Relaxed structures from a DFT study of a free-standing (100) film of 3 cation layers cut from monoclinic (P21/c) Hf0.5Zr0.5O2; Hf and Zr in alternate planes, bare

They can include metastable forms, forms that only their symmetry keeps from distorting, and reference structures, such as a clean host or a free molecule. Many lattices were held, and may come from another functional. Learned potentials proposed many of the starting structures, and made any amorphous part.

A film (3 Hf, 12 O and 3 Zr atoms), relaxed in r2SCAN+rVV10:
18
Lattice="5.2088 0 0 0 5.2685 0 0 0 20.7" pbc="T T F"
O 0.916 1.319 7.016
O 1.626 3.944 7.009
Zr 2.258 0.282 7.974
Hf 0.324 2.909 8.073
O 3.861 1.573 8.782
O 3.968 4.184 8.789
O 1.353 1.746 9.471
O 1.273 4.361 9.466
Zr 5.037 0.383 10.262
Hf 2.783 3.039 10.255
O 4.433 2.285 11.118
O 3.381 4.899 11.13
O 0.811 0.418 12.14
O 1.797 3.039 12.127
Hf 5.175 2.214 12.91
Zr 2.723 4.842 12.989
O 3.644 1.137 13.676
O 4.251 3.763 13.691

A film (3 Hf, 12 O and 3 Zr atoms), relaxed in r2SCAN+rVV10:
18
Lattice="5.2088 0 0 0 5.2685 0 0 0 21" pbc="T T F"
O 0.855 1.242 7.031
O 1.576 3.874 6.995
Zr 2.182 0.202 7.994
Hf 0.299 2.841 8.084
O 3.786 1.539 8.766
O 3.919 4.118 8.809
O 1.299 1.666 9.501
O 1.221 4.266 9.458
Zr 4.913 0.291 10.242
Hf 2.824 2.93 10.221
O 3.254 4.796 11.184
O 4.336 2.101 11.25
O 0.557 0.148 12.037
O 1.729 2.945 12.09
Hf 0.328 1.936 12.99
Zr 2.601 4.565 13.054
O 4.186 3.396 13.67
O 1.87 0.895 14.005

A film (3 Hf, 12 O and 3 Zr atoms), relaxed in r2SCAN+rVV10:
18
Lattice="5.2088 0 0 0 5.2685 0 0 0 21.1" pbc="T T F"
O 0.945 1.256 7.024
O 1.683 3.874 7.046
Zr 2.271 0.223 8.009
Hf 0.391 2.842 8.109
O 3.903 1.512 8.835
O 4.032 4.15 8.788
O 1.395 1.66 9.48
O 1.318 4.294 9.517
Zr 4.98 0.286 10.258
Hf 2.893 2.944 10.255
O 4.508 2.163 11.225
O 3.499 4.697 11.288
O 1.945 2.815 12.01
O 0.901 0.33 12.154
Hf 0.047 1.945 13.047
Zr 2.285 4.551 13.075
O 3.676 0.817 13.678
O 0.773 3.514 14.076

A film (3 Hf, 12 O and 3 Zr atoms), relaxed in r2SCAN+rVV10:
18
Lattice="5.2088 0 0 0 5.2685 0 0 0 21.1" pbc="T T F"
O 1.074 1.967 7.005
O 3.698 4.58 6.986
Zr 2.344 0.681 7.804
Hf 4.941 3.316 7.833
O 3.842 1.801 8.617
O 1.226 4.44 8.592
O 4.215 4.016 9.734
O 1.624 1.389 9.753
Hf 3.121 2.537 10.549
Zr 0.513 5.172 10.55
O 1.623 3.684 11.345
O 4.213 1.056 11.364
O 1.222 0.631 12.509
O 3.839 3.269 12.483
Hf 4.936 1.753 13.267
Zr 2.339 4.387 13.295
O 3.692 0.489 14.114
O 1.069 3.101 14.096
